Relaxed structures from a DFT study of HCl adsorbed on Ru(0001) precovered with 6.9 Cl per nm²

They can include metastable forms and reference structures, such as a clean host or a free molecule. Learned potentials proposed many of the starting structures, and made any amorphous part.

A slab (Cl8HRu64), relaxed in rev-vdW-DF2 with the first 32 atoms held:
73
Lattice="10.8425 0 0 -5.4212 9.3898 0 0 0 25" pbc="T T F"
Ru 0 1.565 6
Ru 2.711 1.565 6
Ru 5.421 1.565 6
Ru 8.132 1.565 6
Ru -1.355 3.912 6
Ru 1.355 3.912 6
Ru 4.066 3.912 6
Ru 6.777 3.912 6
Ru -2.711 6.26 6
Ru 0 6.26 6
Ru 2.711 6.26 6
Ru 5.421 6.26 6
Ru -4.066 8.607 6
Ru -1.355 8.607 6
Ru 1.355 8.607 6
Ru 4.066 8.607 6
Ru 1.355 0.783 8.138
Ru 4.066 0.783 8.138
Ru 6.777 0.783 8.138
Ru 9.487 0.783 8.138
Ru 0 3.13 8.138
Ru 2.711 3.13 8.138
Ru 5.421 3.13 8.138
Ru 8.132 3.13 8.138
Ru -1.355 5.477 8.138
Ru 1.355 5.477 8.138
Ru 4.066 5.477 8.138
Ru 6.777 5.477 8.138
Ru -2.711 7.825 8.138
Ru 0 7.825 8.138
Ru 2.711 7.825 8.138
Ru 5.421 7.825 8.138
Ru 0.004 1.565 10.267
Ru 2.715 1.555 10.272
Ru 5.426 1.568 10.266
Ru 8.131 1.557 10.273
Ru -1.343 3.904 10.265
Ru 1.353 3.92 10.274
Ru 4.07 3.921 10.265
Ru 6.782 3.909 10.269
Ru 2.711 6.247 10.277
Ru -2.716 6.261 10.271
Ru 0.016 6.258 10.277
Ru 5.421 6.258 10.266
Ru -4.063 8.605 10.277
Ru -1.35 8.601 10.267
Ru 1.348 8.601 10.268
Ru 4.075 8.612 10.275
Ru 1.336 0.783 12.324
Ru 4.075 0.793 12.326
Ru 6.79 0.769 12.32
Ru 9.489 0.791 12.348
Ru 0.013 3.098 12.329
Ru 2.738 3.135 12.307
Ru 5.405 3.12 12.317
Ru 8.132 3.148 12.315
Ru -1.359 5.45 12.299
Ru 4.097 5.509 12.334
Ru 6.783 5.461 12.331
Ru -2.69 7.843 12.325
Ru -0.045 7.831 12.335
Ru 2.691 7.843 12.307
Ru 5.428 7.791 12.326
Ru 1.356 5.475 12.352
Cl 0.262 1.669 14.313
Cl 4.106 2.461 14.267
Cl 8.181 4.601 14.272
Cl 2.486 9.331 14.297
Cl 4.935 6.577 14.368
Cl -1.402 8.092 14.362
Cl 1.279 5.503 14.671
H 1.809 3.898 16.219
Cl 2.073 3.046 17.173

A slab (Cl8HRu64), relaxed in rev-vdW-DF2 with the first 32 atoms held:
73
Lattice="10.8425 0 0 -5.4212 9.3898 0 0 0 25" pbc="T T F"
Ru 0 1.565 6
Ru 2.711 1.565 6
Ru 5.421 1.565 6
Ru 8.132 1.565 6
Ru -1.355 3.912 6
Ru 1.355 3.912 6
Ru 4.066 3.912 6
Ru 6.777 3.912 6
Ru -2.711 6.26 6
Ru 0 6.26 6
Ru 2.711 6.26 6
Ru 5.421 6.26 6
Ru -4.066 8.607 6
Ru -1.355 8.607 6
Ru 1.355 8.607 6
Ru 4.066 8.607 6
Ru 1.355 0.783 8.138
Ru 4.066 0.783 8.138
Ru 6.777 0.783 8.138
Ru 9.487 0.783 8.138
Ru 0 3.13 8.138
Ru 2.711 3.13 8.138
Ru 5.421 3.13 8.138
Ru 8.132 3.13 8.138
Ru -1.355 5.477 8.138
Ru 1.355 5.477 8.138
Ru 4.066 5.477 8.138
Ru 6.777 5.477 8.138
Ru -2.711 7.825 8.138
Ru 0 7.825 8.138
Ru 2.711 7.825 8.138
Ru 5.421 7.825 8.138
Ru 0.006 1.563 10.277
Ru 2.716 1.561 10.276
Ru 5.43 1.558 10.265
Ru 8.135 1.566 10.275
Ru -1.356 3.904 10.27
Ru 1.361 3.907 10.277
Ru 4.066 3.912 10.262
Ru 6.785 3.906 10.259
Ru 0.003 6.241 10.27
Ru -2.709 6.261 10.266
Ru 2.709 6.257 10.261
Ru 5.428 6.265 10.264
Ru -4.07 8.605 10.277
Ru -1.365 8.615 10.272
Ru 1.371 8.612 10.277
Ru 4.068 8.604 10.274
Ru 9.488 0.737 12.333
Ru 1.393 0.803 12.338
Ru 4.111 0.802 12.336
Ru 6.757 0.788 12.335
Ru 2.705 3.11 12.322
Ru 5.433 3.149 12.306
Ru 8.155 3.129 12.33
Ru -0.035 3.151 12.341
Ru -1.375 5.497 12.321
Ru 1.38 5.489 12.33
Ru 4.084 5.471 12.311
Ru 6.758 5.469 12.312
Ru -2.706 7.809 12.326
Ru -0.016 7.812 12.288
Ru 2.699 7.78 12.332
Ru 5.414 7.845 12.334
Cl 5.452 4.717 14.259
Cl -1.557 6.966 14.283
Cl 5.482 0.75 14.382
Cl 1.969 2.173 14.404
Cl -1.473 3.152 14.391
Cl 1.977 6.639 14.375
Cl 4.915 9.004 14.378
H 2.501 0.473 16.054
Cl -2.87 8.96 16.986

A slab (Cl8HRu64), relaxed in rev-vdW-DF2 with the first 32 atoms held:
73
Lattice="10.8425 0 0 -5.4212 9.3898 0 0 0 25" pbc="T T F"
Ru 0 1.565 6
Ru 2.711 1.565 6
Ru 5.421 1.565 6
Ru 8.132 1.565 6
Ru -1.355 3.912 6
Ru 1.355 3.912 6
Ru 4.066 3.912 6
Ru 6.777 3.912 6
Ru -2.711 6.26 6
Ru 0 6.26 6
Ru 2.711 6.26 6
Ru 5.421 6.26 6
Ru -4.066 8.607 6
Ru -1.355 8.607 6
Ru 1.355 8.607 6
Ru 4.066 8.607 6
Ru 1.355 0.783 8.138
Ru 4.066 0.783 8.138
Ru 6.777 0.783 8.138
Ru 9.487 0.783 8.138
Ru 0 3.13 8.138
Ru 2.711 3.13 8.138
Ru 5.421 3.13 8.138
Ru 8.132 3.13 8.138
Ru -1.355 5.477 8.138
Ru 1.355 5.477 8.138
Ru 4.066 5.477 8.138
Ru 6.777 5.477 8.138
Ru -2.711 7.825 8.138
Ru 0 7.825 8.138
Ru 2.711 7.825 8.138
Ru 5.421 7.825 8.138
Ru 0.003 1.561 10.262
Ru 2.723 1.566 10.258
Ru 5.425 1.573 10.274
Ru 8.137 1.566 10.263
Ru -1.353 3.907 10.26
Ru 1.363 3.91 10.26
Ru 4.082 3.916 10.288
Ru 6.775 3.901 10.279
Ru -2.699 6.268 10.277
Ru 0.003 6.266 10.277
Ru 2.722 6.252 10.276
Ru 5.412 6.256 10.275
Ru -4.063 8.602 10.274
Ru -1.348 8.612 10.272
Ru 1.345 8.596 10.283
Ru 4.074 8.607 10.268
Ru 1.353 0.811 12.308
Ru 4.074 0.78 12.305
Ru 6.811 0.786 12.312
Ru 9.476 0.773 12.313
Ru 0.018 3.117 12.311
Ru 2.703 3.112 12.304
Ru 8.164 3.155 12.32
Ru -1.361 5.428 12.319
Ru 1.343 5.497 12.305
Ru 6.761 5.497 12.303
Ru -2.71 7.837 12.346
Ru 2.736 7.842 12.311
Ru 5.441 7.818 12.325
Ru 5.439 3.108 12.358
Ru 4.046 5.476 12.366
Ru -0.016 7.794 12.409
Cl 8.202 0.095 14.272
Cl 1.386 2.32 14.264
Cl 6.661 7.051 14.276
Cl -1.979 4.232 14.374
Cl 0.843 6.502 14.399
Cl -1.3 9.015 14.367
Cl 5.577 2.879 14.758
Cl 3.856 5.443 14.807
H 4.712 4.225 14.96

A slab (Cl8HRu64), relaxed in rev-vdW-DF2 with the first 32 atoms held:
73
Lattice="10.8425 0 0 -5.4212 9.3898 0 0 0 25" pbc="T T F"
Ru 0 1.565 6
Ru 2.711 1.565 6
Ru 5.421 1.565 6
Ru 8.132 1.565 6
Ru -1.355 3.912 6
Ru 1.355 3.912 6
Ru 4.066 3.912 6
Ru 6.777 3.912 6
Ru -2.711 6.26 6
Ru 0 6.26 6
Ru 2.711 6.26 6
Ru 5.421 6.26 6
Ru -4.066 8.607 6
Ru -1.355 8.607 6
Ru 1.355 8.607 6
Ru 4.066 8.607 6
Ru 1.355 0.783 8.138
Ru 4.066 0.783 8.138
Ru 6.777 0.783 8.138
Ru 9.487 0.783 8.138
Ru 0 3.13 8.138
Ru 2.711 3.13 8.138
Ru 5.421 3.13 8.138
Ru 8.132 3.13 8.138
Ru -1.355 5.477 8.138
Ru 1.355 5.477 8.138
Ru 4.066 5.477 8.138
Ru 6.777 5.477 8.138
Ru -2.711 7.825 8.138
Ru 0 7.825 8.138
Ru 2.711 7.825 8.138
Ru 5.421 7.825 8.138
Ru 2.715 1.547 10.271
Ru 0.009 1.563 10.265
Ru 5.426 1.567 10.263
Ru 8.131 1.569 10.262
Ru -1.35 3.909 10.27
Ru 1.346 3.914 10.277
Ru 4.083 3.92 10.272
Ru 6.788 3.909 10.276
Ru -2.707 6.258 10.275
Ru 0.004 6.26 10.276
Ru 2.71 6.252 10.267
Ru 5.423 6.258 10.277
Ru -4.065 8.601 10.274
Ru -1.349 8.602 10.272
Ru 1.353 8.601 10.263
Ru 4.075 8.606 10.26
Ru 1.334 0.793 12.331
Ru 4.091 0.803 12.322
Ru 6.799 0.776 12.314
Ru 9.471 0.772 12.307
Ru 0.01 3.085 12.335
Ru 2.734 3.118 12.29
Ru 5.42 3.116 12.322
Ru 8.148 3.151 12.331
Ru -1.354 5.431 12.327
Ru 1.376 5.485 12.333
Ru 4.025 5.496 12.337
Ru 6.745 5.499 12.341
Ru -2.673 7.846 12.335
Ru -0.023 7.825 12.332
Ru 2.706 7.844 12.305
Ru 5.437 7.807 12.328
Cl 8.103 0.028 14.259
Cl 4.277 2.297 14.289
Cl 0.754 1.951 14.372
Cl -2.174 4.302 14.377
Cl 2.624 5.505 14.401
Cl 6.1 6.789 14.388
Cl -1.26 7.873 14.388
H 2.439 3.971 16.332
Cl 2.433 3.288 17.435

A slab (Cl8HRu64), relaxed in rev-vdW-DF2 with the first 32 atoms held:
73
Lattice="10.8425 0 0 -5.4212 9.3898 0 0 0 25" pbc="T T F"
Ru 0 1.565 6
Ru 2.711 1.565 6
Ru 5.421 1.565 6
Ru 8.132 1.565 6
Ru -1.355 3.912 6
Ru 1.355 3.912 6
Ru 4.066 3.912 6
Ru 6.777 3.912 6
Ru -2.711 6.26 6
Ru 0 6.26 6
Ru 2.711 6.26 6
Ru 5.421 6.26 6
Ru -4.066 8.607 6
Ru -1.355 8.607 6
Ru 1.355 8.607 6
Ru 4.066 8.607 6
Ru 1.355 0.783 8.138
Ru 4.066 0.783 8.138
Ru 6.777 0.783 8.138
Ru 9.487 0.783 8.138
Ru 0 3.13 8.138
Ru 2.711 3.13 8.138
Ru 5.421 3.13 8.138
Ru 8.132 3.13 8.138
Ru -1.355 5.477 8.138
Ru 1.355 5.477 8.138
Ru 4.066 5.477 8.138
Ru 6.777 5.477 8.138
Ru -2.711 7.825 8.138
Ru 0 7.825 8.138
Ru 2.711 7.825 8.138
Ru 5.421 7.825 8.138
Ru 0.013 1.563 10.261
Ru 2.717 1.564 10.278
Ru 5.428 1.559 10.289
Ru 8.123 1.558 10.27
Ru -1.356 3.91 10.264
Ru 1.368 3.914 10.257
Ru 4.074 3.894 10.271
Ru 6.777 3.913 10.266
Ru -2.708 6.261 10.279
Ru 0.01 6.259 10.266
Ru 2.702 6.264 10.266
Ru 5.433 6.267 10.275
Ru -4.065 8.605 10.274
Ru -1.349 8.607 10.283
Ru 1.354 8.616 10.275
Ru 4.064 8.597 10.273
Ru 1.355 0.777 12.314
Ru 9.491 0.813 12.299
Ru -0.002 3.121 12.3
Ru 8.146 3.125 12.316
Ru 2.679 3.151 12.325
Ru 5.457 3.154 12.33
Ru 1.354 5.438 12.325
Ru 6.776 5.439 12.333
Ru -1.343 5.498 12.313
Ru 4.06 5.496 12.289
Ru -2.716 7.827 12.35
Ru -0.001 7.792 12.322
Ru 2.711 7.805 12.319
Ru 4.063 0.816 12.353
Ru 6.786 0.755 12.358
Ru 5.416 7.837 12.355
Cl -1.295 2.333 14.257
Cl -1.101 6.856 14.312
Cl 3.825 6.987 14.305
Cl -4.136 8.789 14.302
Cl 1.861 4.197 14.374
Cl 6.2 4.267 14.381
Cl 6.937 0.457 14.768
Cl 3.945 1.157 14.771
H 5.419 0.821 14.962
